Relaxed structures from a DFT study of interstitial H in a stack of amorphous HfO2 between TiN(111) electrodes with 5.2 more O per nm²

They can include metastable forms and reference structures, such as a clean host or a free molecule. Learned potentials proposed many of the starting structures, and made any amorphous part.

A periodic cell (Hf53N45O118Ti60, net moment 1.7 μB), relaxed in HSE06:
276
Lattice="10.79 0 0 0.415 10.782 0 -0.3295 0.1799 26.0816" pbc="T T T"
Ti 10.854 2.44 0.042
Ti 2.995 3.17 -0.001
Ti 8.913 4.713 0.03
Ti 0.812 5.432 0.001
Ti 9.569 7.359 0.006
Ti 1.758 8.282 -0.001
Ti 7.999 1.749 0.092
Ti 5.834 3.891 0.115
Ti 6.595 6.776 0.063
Ti 4.738 8.925 0.099
Ti 7.552 9.768 0.062
N 8.435 0.095 1.148
N 3.385 1.509 1.137
N 6.309 2.211 1.132
N 9.209 3.012 1.144
N 1.3 3.715 1.105
N 4.184 4.435 1.108
N 7.162 5.101 1.132
N 2.175 6.557 1.088
N 7.97 7.998 1.134
N 10.843 8.718 1.095
N 2.977 9.465 1.102
N 0.513 0.809 1.183
N 10.062 5.84 1.224
N 5.052 7.305 1.242
N 5.903 10.174 1.201
Ti 9.648 1.286 2.272
Ti 1.749 2.03 2.291
Ti 4.723 2.735 2.335
Ti 7.542 3.403 2.325
Ti 10.429 4.196 2.345
Ti 2.588 4.874 2.294
Ti 5.44 5.626 2.297
Ti 8.427 6.315 2.32
Ti 0.49 7.073 2.255
Ti 3.412 7.753 2.299
Ti 6.322 8.467 2.337
Ti 4.231 10.616 2.313
Ti 6.676 0.61 2.354
Ti 9.245 9.251 2.35
Ti 1.353 9.991 2.386
N 2.978 3.212 3.544
N 1.746 8.263 3.535
N 2.161 0.354 3.583
N 5.061 1.06 3.601
N 7.974 1.779 3.589
N 0.085 2.494 3.563
N 5.895 3.93 3.582
N 8.797 4.641 3.59
N 0.904 5.368 3.562
N 3.81 6.097 3.569
N 6.731 6.803 3.576
N 9.624 7.527 3.567
N 4.653 8.987 3.574
N 7.564 9.677 3.576
N 10.468 10.398 3.568
Ti 8.415 0.12 4.791
Ti 0.445 0.793 4.802
Ti 3.394 1.531 4.82
Ti 4.191 4.386 4.786
Ti 7.161 5.183 4.8
Ti 10.03 5.845 4.83
Ti 2.138 6.587 4.787
Ti 5.02 7.324 4.827
Ti 7.966 7.966 4.849
Ti 10.892 8.704 4.85
Ti 3.027 9.451 4.85
Ti 5.945 10.202 4.845
Ti 6.279 2.271 4.897
Ti 9.227 2.939 4.868
Ti 1.33 3.685 4.858
N 2.555 4.884 5.936
N 6.76 0.593 5.997
N 9.631 1.306 6.035
N 1.76 2.042 6.01
N 4.629 2.71 5.986
N 7.571 3.459 6.034
N 10.458 4.177 6.037
N 5.507 5.624 5.985
N 8.386 6.288 5.956
N 0.481 7.057 5.985
N 3.405 7.779 5.961
N 6.334 8.5 6.04
N 9.224 9.22 5.969
N 1.293 9.897 6.015
N 4.258 10.643 6.043
Ti 3.779 6.067 6.986
Ti 9.563 7.502 7.017
Ti 2.103 0.337 7.111
Ti 3.094 3.307 7.124
Ti 5.829 3.923 7.108
Ti 0.946 5.429 7.074
Ti 1.811 8.199 7.087
Ti 7.628 9.744 7.135
Ti 5.113 1.044 7.163
Ti 7.958 1.732 7.173
Ti 0.105 2.476 7.154
Ti 8.773 4.709 7.201
Ti 6.814 6.783 7.189
Ti 4.633 8.955 7.173
Ti 10.374 10.452 7.18
O 1.354 3.748 8.294
O 5.017 7.268 8.289
O 3.375 1.544 8.355
O 6.306 2.421 8.379
O 4.189 4.556 8.373
O 7.102 5.027 8.427
O 10.031 5.945 8.373
O 2.859 9.457 8.384
O 6.08 10.047 8.396
O 9.177 2.822 8.464
O 2.288 6.405 8.501
O 10.919 8.709 8.453
O 8.118 8.103 8.555
O 0.366 0.699 8.684
O 8.834 10.826 8.815
Hf 3.994 6.386 9.736
Hf 9.953 7.459 9.808
Hf 1.472 9.897 9.82
Hf 9.491 1.507 10.014
Hf 6.771 3.728 10.018
Hf 1.224 4.442 10.132
Hf 7.202 9.432 10.085
Hf 3.634 1.338 10.24
O 10.728 3.046 10.594
O 5.339 5.169 10.745
O 7.672 2.021 10.755
O 0.3 6.119 10.789
O 5.608 10.825 10.827
O 5.077 2.608 10.851
O 3.175 7.805 10.917
O 5.879 8.144 10.922
O 3.092 10.493 10.872
O 0.553 8.579 11.018
O 2.451 2.842 11.09
O 8.613 8.096 11.144
O 8.118 5.047 11.193
O 2.728 5.37 11.297
O 0.16 0.517 11.431
Hf 4.48 9.215 11.912
O 7.88 10.334 11.907
Hf 1.552 7.088 12.131
Hf 6.276 1.303 12.178
Hf 4.094 3.953 12.176
Hf 6.601 5.961 12.252
Hf 0.768 2.573 12.536
O 9.436 2.421 12.681
O 0.307 4.489 12.767
Hf 9.044 4.411 12.981
O 2.516 8.891 12.986
Hf 8.806 8.849 13.071
O 2.266 1.073 13.167
O 5.334 10.566 13.333
O 5.102 5.199 13.401
O 10.623 7.736 13.409
Hf 1.227 10.457 13.351
O 4.774 2.42 13.475
O 7.461 7.35 13.518
O 4.855 7.94 13.521
O 2.629 3.758 13.781
O 10.004 10.394 13.771
O 6.985 1.397 14.157
O 2.055 6.561 14.158
O 0.317 1.599 14.418
Hf 6.3 3.696 14.425
Hf 9.095 1.477 14.514
O 8.416 3.43 14.715
Hf 3.117 2.013 14.784
O 9.415 5.636 14.76
Hf 3.292 8.2 14.836
O 7.749 9.497 14.896
Hf 6.115 10.808 15.122
Hf 6.246 7.408 15.172
O 2.023 9.861 15.19
Hf 0.139 6.769 15.31
Hf 2.913 4.97 15.54
O 6.692 5.489 15.62
O 4.628 3.851 15.703
O 4.289 6.631 15.681
O 5.111 9.087 15.808
O 4.222 0.974 16.089
O 10.273 8.551 16.116
O 1.024 5.143 16.291
O 2.345 2.854 16.411
Hf 8.539 4.66 16.424
O 8.789 1.003 16.499
O 1.895 7.522 16.504
O 6.994 3.205 16.739
Hf 8.709 9.71 16.84
O 7.248 8.084 16.966
Hf 1.25 9.417 17.015
O 9.909 3.355 17.294
O 6.876 10.761 17.261
O 9.775 6.114 17.382
Hf 5.48 4.694 17.531
O 3.407 5.138 17.576
O 1.573 0.476 17.66
O 3.38 9.049 17.759
O 10.438 10.311 17.921
O 7.373 5.363 17.959
Hf 5.441 9.207 17.976
Hf 10.518 1.529 18.082
Hf 3.154 1.877 18.144
Hf 3.033 7.024 18.243
Hf 7.115 1.834 18.253
O 5.143 2.777 18.296
Hf 0.393 4.734 18.269
O 5.112 7.113 18.287
Hf 8.268 7.05 18.576
O 8.593 9.121 18.826
O 1.068 2.835 19
O 1.212 8.678 18.99
O 4.547 10.855 18.997
O 8.966 1.647 19.329
O 1.6 5.978 19.377
Hf 2.65 10.157 19.565
O 7.22 3.381 19.759
O 5.118 5.031 19.754
O 6.232 1.108 19.924
O 9.841 4.668 19.874
O 5.932 8.864 19.944
Hf 10.285 9.405 19.945
O 3.379 2.746 20.016
O 0.466 0.354 20.07
O 3.421 7.803 20.166
O 7.479 6.618 20.318
Hf 5.314 3.076 20.464
Hf 5.371 6.85 20.559
Hf 1.752 1.93 20.907
Hf 8.859 3.147 20.88
Hf 5.552 10.61 21.02
Hf 9.462 6.343 21.177
O 0.078 7.846 21.209
Hf 1.93 6.779 21.277
O 3.199 10.83 21.498
O -0.098 2.626 21.877
O 4.921 1.62 22.031
O 3.648 6.012 21.995
O 10.072 10.189 22.011
O 8.477 4.731 22.182
O 0.573 5.524 22.193
O 7.301 10.249 22.223
O 7.767 2.101 22.384
O 5.608 4.067 22.43
O 2.472 3.335 22.456
O 6.209 6.845 22.479
O 5.029 9.183 22.525
O 8.842 7.647 22.638
O 1.89 8.372 22.582
Hf 8.468 0.421 23.238
Hf 7.034 8.53 23.219
Hf 10.7 8.577 23.26
Hf 0.668 3.805 23.377
Hf 3.75 4.625 23.412
Hf 3.296 9.548 23.401
Hf 7.061 5.289 23.462
Hf 5.968 2.272 23.562
O 8.897 9.462 24.495
O 1.011 9.956 24.559
O 6.586 0.726 24.698
O 4.363 2.951 24.699
O 2.17 4.994 24.662
O 5.148 5.636 24.741
O 9.289 1.407 24.836
O 1.306 2.326 24.816
O 7.124 3.644 24.76
O 10.123 4.331 24.835
O 7.923 6.493 24.842
O 0.125 7.293 24.833
O 3.225 8.073 24.846
O 3.898 10.805 24.864
O 6.089 8.657 24.962
Ti 1.702 0.528 25.989
Ti 10.285 10.565 26.048
Ti 4.71 1.201 26.076
Ti 3.562 6.418 26.054

A periodic cell (HHf53N45O118Ti60, net moment 3.3 μB), relaxed in HSE06:
277
Lattice="10.79 0 0 0.415 10.782 0 -0.3295 0.1799 26.0816" pbc="T T T"
Ti 10.845 2.36 0.048
Ti 2.97 3.089 -0.002
Ti 8.88 4.64 0.04
Ti 0.792 5.391 0.023
Ti 1.742 8.183 0.009
Ti 10.584 10.313 0.006
Ti 7.958 1.681 0.116
Ti 5.806 3.786 0.108
Ti 6.585 6.702 0.064
Ti 4.711 8.844 0.106
Ti 7.514 9.676 0.083
N 3.36 1.421 1.117
N 1.276 3.642 1.102
N 4.167 4.348 1.118
N 7.134 5.021 1.139
N 2.163 6.468 1.107
N 7.948 7.916 1.144
N 10.826 8.639 1.113
N 2.962 9.393 1.111
N 8.393 0.013 1.158
N 0.488 0.732 1.194
N 6.272 2.118 1.167
N 9.195 2.92 1.157
N 10.026 5.763 1.247
N 5.02 7.222 1.239
N 5.88 10.092 1.193
Ti 9.622 1.186 2.304
Ti 1.727 1.944 2.275
Ti 4.695 2.671 2.344
Ti 7.512 3.322 2.315
Ti 2.558 4.783 2.293
Ti 5.424 5.557 2.311
Ti 0.474 6.986 2.266
Ti 3.373 7.678 2.304
Ti 6.289 8.373 2.344
Ti 4.233 10.542 2.314
Ti 6.638 0.514 2.38
Ti 10.414 4.102 2.358
Ti 8.399 6.248 2.364
Ti 9.201 9.163 2.366
Ti 1.338 9.919 2.39
N 2.141 0.267 3.575
N 5.027 0.981 3.614
N 7.949 1.685 3.596
N 0.067 2.408 3.573
N 2.958 3.123 3.563
N 5.869 3.846 3.581
N 8.773 4.562 3.595
N 0.885 5.28 3.562
N 3.791 6.009 3.582
N 6.715 6.718 3.586
N 9.598 7.442 3.581
N 1.718 8.175 3.559
N 4.625 8.9 3.588
N 7.53 9.594 3.602
N 10.445 10.303 3.593
Ti 0.421 0.722 4.827
Ti 3.349 1.4 4.809
Ti 4.167 4.326 4.818
Ti 7.105 5.024 4.813
Ti 2.107 6.49 4.786
Ti 5.072 7.216 4.843
Ti 10.813 8.579 4.835
Ti 6.292 2.179 4.895
Ti 9.159 2.884 4.851
Ti 1.33 3.579 4.858
Ti 10.032 5.78 4.862
Ti 7.92 7.955 4.863
Ti 2.981 9.37 4.881
Ti 5.862 10.098 4.885
Ti 8.835 10.8 4.865
N 2.51 4.799 5.94
N 0.491 6.951 5.948
N 1.745 1.933 6.029
N 4.624 2.643 6.046
N 7.525 3.364 5.994
N 10.445 4.082 6.013
N 5.473 5.538 5.957
N 3.391 7.679 6.019
N 6.264 8.395 6.047
N 9.198 9.112 6.007
N 1.28 9.838 6.038
N 4.224 10.573 6.01
N 6.702 0.472 6.058
N 9.578 1.24 6.063
N 8.368 6.253 6.08
Ti 3.781 5.919 7.003
Ti 2.197 0.281 7.13
Ti 7.873 1.729 7.149
Ti 0.071 2.392 7.144
Ti 5.904 3.923 7.098
Ti 0.911 5.321 7.064
Ti 9.723 7.492 7.124
Ti 1.68 8.115 7.097
Ti 7.525 9.54 7.122
Ti 5.008 0.938 7.224
Ti 3.017 3.207 7.181
Ti 8.748 4.487 7.16
Ti 6.692 6.708 7.216
Ti 4.624 8.937 7.188
Ti 10.402 10.304 7.155
O 1.307 3.682 8.283
O 4.999 7.171 8.321
O 2.814 9.325 8.34
O 6.269 2.371 8.401
O 9.136 2.786 8.369
O 4.252 4.471 8.405
O 6.019 9.995 8.438
O 3.324 1.426 8.478
O 7.148 4.979 8.507
O 10.082 5.681 8.452
O 2.196 6.242 8.54
O 10.909 8.631 8.473
O 0.319 0.667 8.603
O 7.986 7.935 8.586
O 8.74 10.809 8.847
Hf 1.336 9.787 9.69
Hf 3.887 6.324 9.751
Hf 9.441 1.594 9.973
Hf 6.528 3.682 10.003
Hf 0.99 4.737 10.016
Hf 9.107 6.763 9.954
Hf 7.273 9.609 10.107
Hf 3.39 1.298 10.434
O 10.517 3.25 10.461
O 0.202 6.578 10.68
O 7.643 2.162 10.781
O 5.269 5.229 10.834
O 3.058 10.265 10.762
O 4.937 2.587 10.877
O 2.314 3.016 10.891
O 5.545 10.853 10.917
O 3.313 7.743 11.027
O 8.856 8.436 11.016
O 6.075 8.199 11.062
O 8.104 5.529 11.227
O 0.147 0.792 11.27
O 2.58 5.424 11.252
O 0.809 9.033 11.493
Hf 4.547 9.212 11.924
O 7.906 10.517 11.916
Hf 3.945 3.939 12.175
Hf 1.517 7.16 12.209
Hf 6.222 1.379 12.252
Hf 0.764 2.774 12.323
O 0.252 4.756 12.417
Hf 6.321 6.173 12.43
O 2.46 1.121 12.607
O 9.503 2.663 12.8
Hf 1.342 10.487 12.922
Hf 9.025 4.633 13.027
Hf 8.986 9.057 12.979
O 2.722 8.872 13.123
O 7.731 7.472 13.393
O 4.66 2.41 13.542
O 4.885 5.157 13.455
O 10.672 7.856 13.499
O 5.349 10.554 13.464
O 5.11 7.776 13.615
O 2.459 3.666 13.655
O 10.186 10.57 13.692
O 0.633 1.657 14.052
O 7.013 1.519 14.197
O 2.039 6.531 14.169
Hf 6.218 3.751 14.432
Hf 9.358 1.641 14.587
Hf 2.81 1.711 14.578
O 8.339 3.587 14.699
O 9.63 5.676 14.706
Hf 3.441 8.32 14.944
O 7.842 9.613 14.9
Hf 6.675 7.809 15.085
O 2.459 10.38 15.077
Hf 5.73 0.271 15.22
Hf 2.817 4.902 15.449
Hf 0.182 7.056 15.405
O 6.707 5.835 15.479
O 4.644 4.031 15.79
O 5.235 9.153 15.794
H 0.133 0.775 16.04
O 3.895 6.625 16.023
O 4.17 1.267 16.077
O 2.088 2.937 16.099
O 10.359 8.942 16.089
Hf 8.465 4.916 16.302
O 1.854 8.038 16.282
O 8.599 1.207 16.593
O 1.271 5.647 16.61
O 6.966 3.448 16.748
Hf 1.411 9.943 16.886
O 7.385 8.274 17.041
Hf 8.846 9.906 16.971
O 9.695 6.497 17.152
O 9.777 3.799 17.347
O 6.87 10.833 17.278
Hf 10.567 1.901 17.595
Hf 5.476 4.857 17.573
O 3.363 4.731 17.737
O 3.487 9.053 17.68
Hf 3.207 2.51 17.761
O 1.916 0.76 17.893
O 7.378 5.585 17.934
Hf 2.972 6.969 17.931
Hf 5.535 9.139 17.954
O 10.585 10.67 18.029
Hf 7.217 1.972 18.209
O 5.193 2.837 18.293
O 5.051 6.979 18.256
Hf 0.068 5.208 18.411
Hf 8.292 7.174 18.663
O 1.107 3.124 18.79
O 1.314 8.985 18.921
O 8.941 9.16 18.946
O 4.788 10.614 19.122
O 9.118 1.837 19.221
O 1.64 6.144 19.328
Hf 2.931 10.072 19.604
O 7.212 3.437 19.802
O 6.247 8.663 19.825
O 6.377 1.12 19.897
O 3.341 2.361 19.893
O 5.127 4.992 19.862
Hf 10.571 9.786 20.001
O 10.06 4.438 20.143
O 3.467 7.899 20.071
O 0.932 0.485 20.355
Hf 5.298 2.958 20.432
O 7.679 6.576 20.412
Hf 5.375 6.848 20.593
Hf 1.482 2.408 20.666
Hf 8.818 3.044 20.913
O 0.054 7.962 21.033
Hf 5.766 10.454 20.984
Hf 9.548 6.207 21.202
Hf 1.957 6.904 21.198
O 3.654 10.394 21.469
O 4.99 1.479 21.971
O -0.108 2.628 21.998
O 3.671 6.133 21.994
O 10.182 10.282 22.067
O 0.645 5.655 22.222
O 2.429 3.474 22.259
O 8.558 4.658 22.255
O 7.42 10.09 22.273
O 7.751 2.018 22.433
O 5.574 3.957 22.438
O 5.281 8.816 22.38
O 6.33 6.637 22.463
O 1.914 8.46 22.55
O 9.001 7.57 22.684
Hf 8.47 0.361 23.305
Hf 3.769 4.661 23.348
Hf 7.168 8.331 23.26
Hf 10.748 8.548 23.265
Hf 3.586 9.326 23.3
Hf 0.683 3.833 23.451
Hf 7.093 5.124 23.485
Hf 5.891 2.164 23.567
O 8.894 9.379 24.538
O 2.194 4.927 24.646
O 6.558 0.646 24.722
O 4.294 2.905 24.656
O 5.127 5.559 24.734
O 0.879 9.887 24.671
O 1.29 2.307 24.78
O 7.092 3.502 24.797
O 10.086 4.288 24.849
O 7.895 6.439 24.816
O 0.147 7.229 24.834
O 3.218 7.953 24.849
O 3.897 10.653 24.781
O 9.268 1.345 24.896
O 6.067 8.586 24.938
Ti 1.659 0.399 25.984
Ti 4.693 1.139 26.065
Ti 3.543 6.302 26.074
Ti 9.24 7.469 26.077

A periodic cell (HHf53N45O118Ti60, net moment 3 μB), relaxed in HSE06:
277
Lattice="10.79 0 0 0.415 10.782 0 -0.3295 0.1799 26.0816" pbc="T T T"
Ti 10.846 2.385 0.04
Ti 2.974 3.105 0.009
Ti 8.902 4.662 0.034
Ti 0.805 5.409 0.014
Ti 1.751 8.203 0.015
Ti 7.997 1.7 0.094
Ti 5.83 3.825 0.113
Ti 6.593 6.714 0.056
Ti 4.735 8.865 0.12
Ti 7.537 9.717 0.064
N 3.391 1.438 1.108
N 6.301 2.131 1.148
N 9.216 2.944 1.144
N 1.292 3.662 1.09
N 4.188 4.368 1.113
N 7.155 5.04 1.136
N 2.176 6.49 1.1
N 7.961 7.94 1.128
N 10.847 8.656 1.095
N 2.976 9.411 1.107
N 8.41 0.034 1.159
N 0.513 0.745 1.17
N 10.05 5.78 1.243
N 5.041 7.225 1.241
N 5.887 10.106 1.198
Ti 9.621 1.212 2.288
Ti 1.748 1.963 2.255
Ti 4.695 2.701 2.315
Ti 7.548 3.336 2.301
Ti 2.584 4.795 2.276
Ti 5.439 5.561 2.332
Ti 8.416 6.258 2.332
Ti 0.489 7.006 2.267
Ti 3.39 7.697 2.283
Ti 6.308 8.399 2.336
Ti 4.236 10.567 2.322
Ti 6.657 0.501 2.366
Ti 10.439 4.112 2.352
Ti 9.241 9.175 2.363
Ti 1.334 9.923 2.392
N 1.735 8.181 3.55
N 2.164 0.283 3.565
N 5.055 0.99 3.613
N 7.969 1.699 3.589
N 0.085 2.415 3.565
N 2.977 3.13 3.553
N 5.891 3.857 3.578
N 8.798 4.576 3.585
N 0.9 5.289 3.554
N 3.807 6.018 3.573
N 6.734 6.722 3.582
N 9.612 7.459 3.578
N 4.65 8.914 3.58
N 7.555 9.611 3.588
N 10.461 10.317 3.583
Ti 0.469 0.719 4.747
Ti 8.446 0.032 4.837
Ti 3.391 1.388 4.813
Ti 1.362 3.591 4.841
Ti 4.171 4.31 4.821
Ti 7.159 5.015 4.813
Ti 10.046 5.828 4.841
Ti 2.138 6.471 4.756
Ti 5.062 7.256 4.839
Ti 7.894 7.949 4.827
Ti 6.323 2.216 4.854
Ti 9.179 2.895 4.859
Ti 10.835 8.607 4.867
Ti 2.994 9.369 4.871
Ti 5.932 10.094 4.869
N 2.529 4.809 5.91
N 1.775 1.953 5.997
N 4.659 2.643 6.041
N 7.547 3.385 5.954
N 10.462 4.084 6.016
N 5.486 5.548 5.97
N 0.519 6.954 5.952
N 3.409 7.677 6.003
N 6.275 8.4 6.009
N 9.211 9.121 6
N 1.306 9.833 5.988
N 4.227 10.565 6.038
N 6.749 0.482 6.056
N 9.605 1.228 6.058
N 8.39 6.239 6.072
Ti 0.952 5.308 7.047
Ti 3.764 5.932 7.002
Ti 7.859 1.804 7.143
Ti 5.958 3.907 7.098
Ti 9.712 7.478 7.12
Ti 1.725 8.121 7.06
Ti 7.542 9.492 7.101
Ti 2.093 0.299 7.153
Ti 5.063 0.959 7.226
Ti 0.108 2.323 7.169
Ti 3.046 3.254 7.156
Ti 8.756 4.461 7.16
Ti 6.736 6.771 7.199
Ti 4.678 8.917 7.15
Ti 10.484 10.338 7.189
O 1.334 3.654 8.278
O 5.003 7.18 8.317
O 2.847 9.322 8.326
O 3.354 1.452 8.44
O 6.292 2.401 8.433
O 9.173 2.783 8.377
O 4.27 4.477 8.401
O 10.94 8.617 8.44
O 6.068 10.011 8.422
O 7.204 5.008 8.534
O 10.109 5.67 8.45
O 2.202 6.209 8.563
O 7.993 7.935 8.6
O 0.369 0.679 8.705
O 8.79 10.807 8.963
Hf 3.891 6.328 9.74
Hf 1.372 9.734 9.665
Hf 9.058 6.676 9.937
Hf 9.444 1.6 10.006
Hf 6.529 3.717 10.02
Hf 1.018 4.732 9.964
Hf 7.295 9.584 10.08
Hf 3.386 1.327 10.369
O 10.512 3.326 10.52
O 0.146 6.506 10.73
O 7.624 2.178 10.791
O 3.026 10.333 10.787
O 5.113 0.077 10.868
O 4.922 2.593 10.885
O 5.225 5.214 10.861
O 3.218 7.78 10.946
O 2.301 2.995 10.957
O 6.025 8.174 11.025
O 8.814 8.342 11.038
O 8.043 5.466 11.246
O 2.555 5.42 11.286
O 0.076 0.87 11.396
O 0.763 9.054 11.489
Hf 4.516 9.212 11.871
O 7.89 10.482 11.903
Hf 6.208 1.367 12.198
Hf 3.926 3.91 12.215
Hf 1.496 7.166 12.189
Hf 0.711 2.804 12.388
Hf 6.256 6.162 12.435
O 2.349 1.123 12.725
O 0.195 4.757 12.663
O 9.413 2.661 12.786
Hf 1.284 10.481 12.934
Hf 8.936 9.001 12.969
Hf 8.975 4.646 13.068
O 2.707 8.894 13.082
O 7.668 7.441 13.408
O 5.354 10.511 13.379
O 4.835 5.143 13.51
O 10.652 7.845 13.498
O 4.658 2.352 13.587
O 5.066 7.751 13.576
O 10.105 10.574 13.722
O 2.477 3.65 13.76
O 7.058 1.477 14.135
O 0.527 1.784 14.202
O 2.055 6.585 14.162
Hf 9.274 1.627 14.544
Hf 6.22 3.746 14.455
Hf 2.768 1.723 14.634
O 8.343 3.574 14.733
O 9.459 5.766 14.798
Hf 3.387 8.304 14.911
O 7.784 9.56 14.883
Hf 5.753 0.196 15.101
Hf 6.59 7.706 15.111
O 2.342 10.317 15.102
Hf 0.187 6.976 15.364
Hf 2.929 4.923 15.498
O 6.692 5.748 15.57
O 5.208 9.14 15.75
O 4.693 3.98 15.84
O 3.988 6.678 15.958
O 4.163 1.068 16.058
O 10.306 8.825 16.116
H 0.119 0.799 16.164
O 2.279 2.831 16.325
O 1.835 7.923 16.34
Hf 8.498 4.838 16.411
O 1.18 5.441 16.432
O 8.62 1.185 16.555
O 7.01 3.397 16.792
Hf 1.321 9.823 16.897
Hf 8.778 9.892 16.907
O 7.338 8.242 17.022
O 9.99 3.555 17.107
O 6.835 10.853 17.214
O 9.774 6.304 17.369
Hf 5.478 4.884 17.59
O 3.378 5.008 17.685
O 3.456 9.092 17.664
Hf 3.404 1.975 17.781
Hf 10.57 1.745 17.872
Hf 5.488 9.247 17.908
O 1.766 0.66 17.964
O 7.396 5.534 17.982
Hf 3.034 7.015 18.008
O 10.496 10.542 18.051
Hf 7.185 1.937 18.217
O 5.196 2.844 18.288
Hf 0.332 4.931 18.297
O 5.107 7.068 18.257
Hf 8.292 7.209 18.635
O 1.258 8.873 18.888
O 8.658 9.275 18.867
O 4.59 10.841 18.956
O 0.892 3.043 19.092
O 9.058 1.863 19.233
O 1.603 6.114 19.331
Hf 2.842 9.979 19.636
O 7.169 3.421 19.81
O 9.754 4.792 19.838
O 5.102 5.043 19.848
O 6.038 8.841 19.814
O 6.303 1.105 19.86
O 3.325 2.435 19.853
Hf 10.368 9.454 19.956
O 3.419 7.87 20.06
O 0.907 0.386 20.384
Hf 5.261 3.039 20.436
O 7.531 6.712 20.359
Hf 5.414 6.907 20.61
Hf 1.584 2.215 20.837
Hf 8.827 3.204 20.875
Hf 5.72 10.536 20.986
Hf 9.534 6.397 21.203
Hf 1.985 6.814 21.249
O 0.199 7.896 21.195
O 3.641 10.439 21.458
O -0.111 2.756 21.883
O 4.962 1.568 21.967
O 3.708 6.101 22.025
O 10.115 10.216 21.995
O 8.553 4.767 22.194
O 0.626 5.561 22.155
O 2.481 3.388 22.345
O 5.268 8.811 22.34
O 7.345 10.173 22.279
O 7.798 2.08 22.375
O 5.607 3.999 22.431
O 6.347 6.678 22.488
O 1.996 8.41 22.599
O 8.984 7.659 22.666
Hf 8.482 0.389 23.247
Hf 7.15 8.389 23.267
Hf 10.81 8.602 23.296
Hf 3.621 9.307 23.332
Hf 0.698 3.869 23.45
Hf 3.807 4.644 23.4
Hf 5.941 2.2 23.55
Hf 7.114 5.166 23.494
O 8.897 9.428 24.518
O 2.186 4.952 24.631
O 0.922 9.921 24.641
O 6.576 0.674 24.705
O 4.343 2.915 24.668
O 5.165 5.579 24.73
O 9.286 1.363 24.848
O 1.291 2.308 24.775
O 7.12 3.526 24.785
O 10.091 4.306 24.824
O 7.927 6.475 24.812
O 0.161 7.236 24.808
O 3.924 10.674 24.776
O 3.245 7.959 24.875
O 6.048 8.611 24.927
Ti 1.716 0.419 25.96
Ti 4.731 1.136 26.056
Ti 3.568 6.296 26.076
Ti 9.255 7.492 26.076
Ti 10.245 10.518 26.068
